Relaxed structures: Fm-3m Au(111) on Pnma GdGaO3(100)

11 cells of Au(111) on 2 of GdGaO3(100), with [2-31] along [010]; the film is strained by +2.6% and −3.1% in the plane and +0.3% along its normal. The learned potential PET-MAD placed the film on the substrate, for up to three pairs of terminations. DFT then relaxed up to 6 Å on each side of the interface, with the rest of the substrate held and the rest of the film rigid, and the same atoms of each slab alone.

The interface (Au55Ga28Gd28O84), relaxed in r2SCAN+rVV10:
195
Lattice="0 7.5784 0 -10.5705 0 0 0 0 43.2" pbc="T T F"
O -7.02 0.148 6.521
O -1.735 0.148 6.521
O -7.021 3.644 6.518
O -1.736 3.644 6.518
O -10.012 1.896 7.131
O -4.726 1.896 7.131
Gd -7.769 5.686 7.149
Gd -2.484 5.686 7.149
Ga -5.401 0.13 7.485
Ga -0.116 0.13 7.485
Ga -5.403 3.662 7.484
Ga -0.117 3.662 7.484
O -5.602 5.684 7.482
O -0.316 5.684 7.482
Gd -7.876 1.897 7.609
Gd -2.591 1.897 7.609
O -9.004 4.185 8.45
O -3.719 4.185 8.45
O -9.005 7.183 8.45
O -3.719 7.183 8.45
O -6.291 0.395 9.153
O -1.006 0.395 9.153
O -6.295 3.39 9.15
O -1.009 3.39 9.15
Gd -10.424 5.684 9.766
Gd -5.139 5.684 9.766
O -8.491 1.895 9.921
O -3.206 1.895 9.921
Ga -7.94 0.022 10.119
Ga -2.655 0.022 10.119
Ga -7.94 3.769 10.12
Ga -2.655 3.769 10.12
O -7.388 5.684 10.248
O -2.103 5.684 10.248
Gd -5.368 1.895 10.533
Gd -0.083 1.895 10.533
O -9.503 4.203 11.255
O -4.218 4.203 11.255
O -9.502 7.164 11.256
O -4.216 7.164 11.256
O -6.88 0.392 11.792
O -1.595 0.392 11.792
O -6.88 3.397 11.792
O -1.595 3.397 11.792
Gd -8.016 5.684 12.549
Gd -2.731 5.684 12.549
O -10.043 1.895 12.731
O -4.758 1.895 12.731
Ga -5.285 0 12.897
Ga 0 0 12.897
Ga -5.285 3.789 12.897
Ga 0 3.789 12.897
O -5.813 5.684 13.063
O -0.527 5.684 13.063
Gd -7.84 1.895 13.245
Gd -2.554 1.895 13.245
O -8.975 4.181 14.002
O -3.69 4.181 14.002
O -8.975 7.186 14.002
O -3.69 7.186 14.002
O -6.333 0.392 14.556
O -1.048 0.392 14.556
O -6.333 3.397 14.556
O -1.048 3.397 14.556
Gd -10.482 5.684 15.313
Gd -5.197 5.684 15.313
O -8.455 1.895 15.495
O -3.17 1.895 15.495
Ga -7.928 0 15.661
Ga -2.643 0 15.661
Ga -7.928 3.789 15.661
Ga -2.643 3.789 15.661
O -7.4 5.684 15.827
O -2.115 5.684 15.827
Gd -5.374 1.895 16.009
Gd -0.088 1.895 16.009
O -9.523 4.181 16.767
O -4.238 4.181 16.767
O -9.523 7.186 16.767
O -4.238 7.186 16.767
O -6.88 0.392 17.32
O -1.595 0.392 17.32
O -6.88 3.397 17.32
O -1.595 3.397 17.32
Gd -8.016 5.684 18.078
Gd -2.731 5.684 18.078
O -10.043 1.895 18.26
O -4.758 1.895 18.26
Ga -5.285 0 18.426
Ga 0 0 18.426
Ga -5.285 3.789 18.426
Ga 0 3.789 18.426
O -5.813 5.684 18.591
O -0.527 5.684 18.591
Gd -7.84 1.895 18.773
Gd -2.554 1.895 18.773
O -8.975 4.181 19.531
O -3.69 4.181 19.531
O -8.975 7.186 19.531
O -3.69 7.186 19.531
O -6.341 0.392 20.09
O -1.059 0.389 20.082
O -6.342 3.399 20.091
O -1.057 3.397 20.085
Gd -10.487 5.682 20.811
Gd -5.201 5.685 20.824
O -8.431 1.895 21.069
O -3.15 1.897 21.061
Ga -7.917 3.796 21.203
Ga -2.637 3.795 21.198
Ga -7.912 7.57 21.207
Ga -2.634 7.575 21.2
O -7.402 5.682 21.387
O -2.121 5.682 21.372
Gd -5.394 1.9 21.581
Gd -0.107 1.886 21.562
O -4.258 4.147 22.225
O -9.542 4.153 22.215
O -9.54 7.206 22.21
O -4.256 7.224 22.218
O -6.859 0.397 22.917
O -1.573 0.384 22.9
O -6.87 3.407 22.93
O -1.582 3.401 22.906
Gd -7.978 5.667 23.683
Gd -2.708 5.693 23.652
O -10.214 1.876 23.853
O -4.902 1.903 23.879
Ga -10.506 3.876 23.858
Ga -5.215 3.889 23.903
Ga -10.489 7.468 23.866
Ga -5.192 7.505 23.89
O -5.794 5.705 24.084
O -0.54 5.675 24.128
Gd -8.009 1.882 24.337
Gd -2.687 1.907 24.346
O -3.549 7.401 24.841
O -8.924 3.956 24.864
O -3.597 4.021 24.867
O -8.89 7.352 24.859
Au -6.426 4.05 26.952
Au -5.549 6.78 27.049
Au -10.33 0.588 27.073
Au -1.599 2.661 27.053
Au -9.322 3.366 27.133
Au -3.562 4.682 27.115
Au -0.698 5.415 27.082
Au -8.333 6.16 27.14
Au -2.576 7.489 27.07
Au -7.324 1.352 27.153
Au -4.556 1.928 27.179
Au -3.882 6.408 29.425
Au -8.693 0.253 29.483
Au -2.916 1.613 29.488
Au -0.007 2.322 29.485
Au -7.713 3.003 29.499
Au -4.854 3.674 29.493
Au -1.958 4.354 29.484
Au -9.651 5.084 29.474
Au -6.765 5.722 29.475
Au -1.012 7.129 29.474
Au -5.791 0.878 29.551
Au -4.189 0.565 31.845
Au -1.306 1.253 31.845
Au -8.993 1.942 31.845
Au -6.111 2.631 31.845
Au -3.228 3.32 31.845
Au -0.345 4.009 31.845
Au -8.032 4.698 31.845
Au -5.15 5.387 31.845
Au -2.267 6.076 31.845
Au -9.954 6.765 31.845
Au -7.072 7.454 31.845
Au -2.58 0.11 34.222
Au -10.267 0.799 34.222
Au -7.385 1.488 34.222
Au -4.502 2.177 34.222
Au -1.619 2.866 34.222
Au -9.306 3.555 34.222
Au -6.423 4.244 34.222
Au -3.541 4.933 34.222
Au -0.658 5.622 34.222
Au -8.345 6.31 34.222
Au -5.463 6.999 34.222
Au -8.658 0.352 36.66
Au -5.775 1.041 36.66
Au -2.892 1.73 36.66
Au -0.009 2.419 36.66
Au -7.697 3.108 36.66
Au -4.814 3.797 36.66
Au -1.931 4.486 36.66
Au -9.618 5.175 36.66
Au -6.736 5.864 36.66
Au -3.853 6.553 36.66
Au -0.97 7.242 36.66

The strained slab of Fm-3m Au(111) alone (Au55), relaxed in r2SCAN+rVV10:
55
Lattice="0 7.5784 0 -10.5705 0 0 0 0 23.04" pbc="T T F"
Au -10.309 0.583 6.742
Au -7.425 1.272 6.741
Au -4.544 1.96 6.742
Au -1.66 2.65 6.742
Au -9.348 3.339 6.742
Au -6.465 4.028 6.741
Au -3.583 4.716 6.743
Au -0.699 5.405 6.742
Au -8.386 6.095 6.742
Au -5.504 6.783 6.742
Au -2.621 7.472 6.743
Au -8.684 0.179 9.162
Au -5.801 0.868 9.163
Au -2.918 1.558 9.162
Au -0.035 2.246 9.163
Au -7.723 2.935 9.162
Au -4.84 3.624 9.163
Au -1.957 4.313 9.163
Au -9.645 5.002 9.162
Au -6.762 5.691 9.163
Au -3.879 6.38 9.163
Au -0.996 7.069 9.163
Au -4.183 0.461 11.525
Au -1.3 1.149 11.525
Au -8.988 1.838 11.525
Au -6.105 2.527 11.525
Au -3.222 3.216 11.525
Au -0.339 3.905 11.525
Au -8.027 4.594 11.525
Au -5.144 5.283 11.525
Au -2.261 5.972 11.525
Au -9.949 6.661 11.525
Au -7.066 7.35 11.525
Au -2.574 0.006 13.903
Au -10.262 0.695 13.903
Au -7.379 1.384 13.903
Au -4.496 2.073 13.903
Au -1.613 2.762 13.903
Au -9.301 3.451 13.903
Au -6.418 4.14 13.903
Au -3.535 4.829 13.903
Au -0.652 5.518 13.903
Au -8.34 6.207 13.903
Au -5.457 6.896 13.903
Au -8.652 0.248 16.34
Au -5.769 0.937 16.34
Au -2.886 1.626 16.34
Au -0.004 2.315 16.34
Au -7.691 3.004 16.34
Au -4.808 3.693 16.34
Au -1.925 4.382 16.34
Au -9.613 5.071 16.34
Au -6.73 5.76 16.34
Au -3.847 6.449 16.34
Au -0.964 7.138 16.34
